Relaxed crystal structures

ZnBe2N2 (P-3m1), no spin, relaxed in HSE06:
{"group": "P-3m1", "cell": {"a": 2.933, "c": 5.118}, "sites": [["Zn", "1a", 0, 0, 0], ["Be", "2d", "1/3", "2/3", 0.3681], ["N", "2d", "1/3", "2/3", 0.717]]}

ZnWN2 (P63mc), relaxed in HSE06:
{"group": "P6_3mc", "cell": {"a": 2.91, "c": 22.892}, "sites": [["Zn", "2a", 0, 0, 0], ["W", "2a", 0, 0, 0.1151], ["N", "2a", 0, 0, 0.9179], ["N", "2a", 0, 0, 0.3071], ["Zn", "2b", "1/3", "2/3", 0.2501], ["W", "2b", "1/3", "2/3", 0.3651], ["N", "2b", "1/3", "2/3", 0.1679], ["N", "2b", "1/3", "2/3", 0.0571]]}

ZnWN2 (P-6m2), no spin, relaxed in HSE06:
{"group": "P-6m2", "cell": {"a": 2.91, "c": 11.557}, "sites": [["W", "1e", "2/3", "1/3", 0], ["N", "2h", "1/3", "2/3", 0.1054], ["Zn", "2h", "1/3", "2/3", 0.2657], ["W", "1d", "1/3", "2/3", 0.5], ["N", "2i", "2/3", "1/3", 0.3882]]}

ZnWN2 (P3m1), relaxed in HSE06:
{"group": "P3m1", "cell": {"a": 2.913, "c": 17.102}, "sites": [["Zn", "1a", 0, 0, 0], ["N", "1b", "1/3", "2/3", 0.0762], ["W", "1a", 0, 0, 0.1538], ["N", "1b", "1/3", "2/3", 0.2245], ["Zn", "1b", "1/3", "2/3", 0.3344], ["N", "1c", "2/3", "1/3", 0.4107], ["W", "1b", "1/3", "2/3", 0.4882], ["N", "1c", "2/3", "1/3", 0.5589], ["Zn", "1c", "2/3", "1/3", 0.669], ["N", "1a", 0, 0, 0.742], ["W", "1b", "1/3", "2/3", 0.8191], ["N", "1a", 0, 0, 0.8899]]}

ZnWN2 (R3m), relaxed in HSE06:
{"group": "R3m", "cell": {"a": 2.914, "c": 34.142}, "sites": [["Zn", "3a", 0, 0, 0], ["W", "3a", 0, 0, 0.077], ["N", "3a", 0, 0, 0.3715], ["N", "3a", 0, 0, 0.4457], ["Zn", "3a", 0, 0, 0.5009], ["W", "3a", 0, 0, 0.2427], ["N", "3a", 0, 0, 0.8707], ["N", "3a", 0, 0, 0.9448]]}

ZnWN2 (P3m1), relaxed in HSE06:
{"group": "P3m1", "cell": {"a": 2.914, "c": 22.764}, "sites": [["Zn", "1a", 0, 0, 0], ["N", "1b", "1/3", "2/3", 0.0573], ["W", "1a", 0, 0, 0.1155], ["N", "1b", "1/3", "2/3", 0.1686], ["Zn", "1b", "1/3", "2/3", 0.2512], ["N", "1c", "2/3", "1/3", 0.3085], ["W", "1b", "1/3", "2/3", 0.3668], ["N", "1c", "2/3", "1/3", 0.4198], ["Zn", "1c", "2/3", "1/3", 0.5027], ["N", "1b", "1/3", "2/3", 0.5574], ["W", "1a", 0, 0, 0.6154], ["N", "1b", "1/3", "2/3", 0.6686], ["Zn", "1b", "1/3", "2/3", 0.7515], ["N", "1a", 0, 0, 0.8062], ["W", "1c", "2/3", "1/3", 0.8642], ["N", "1a", 0, 0, 0.9174]]}
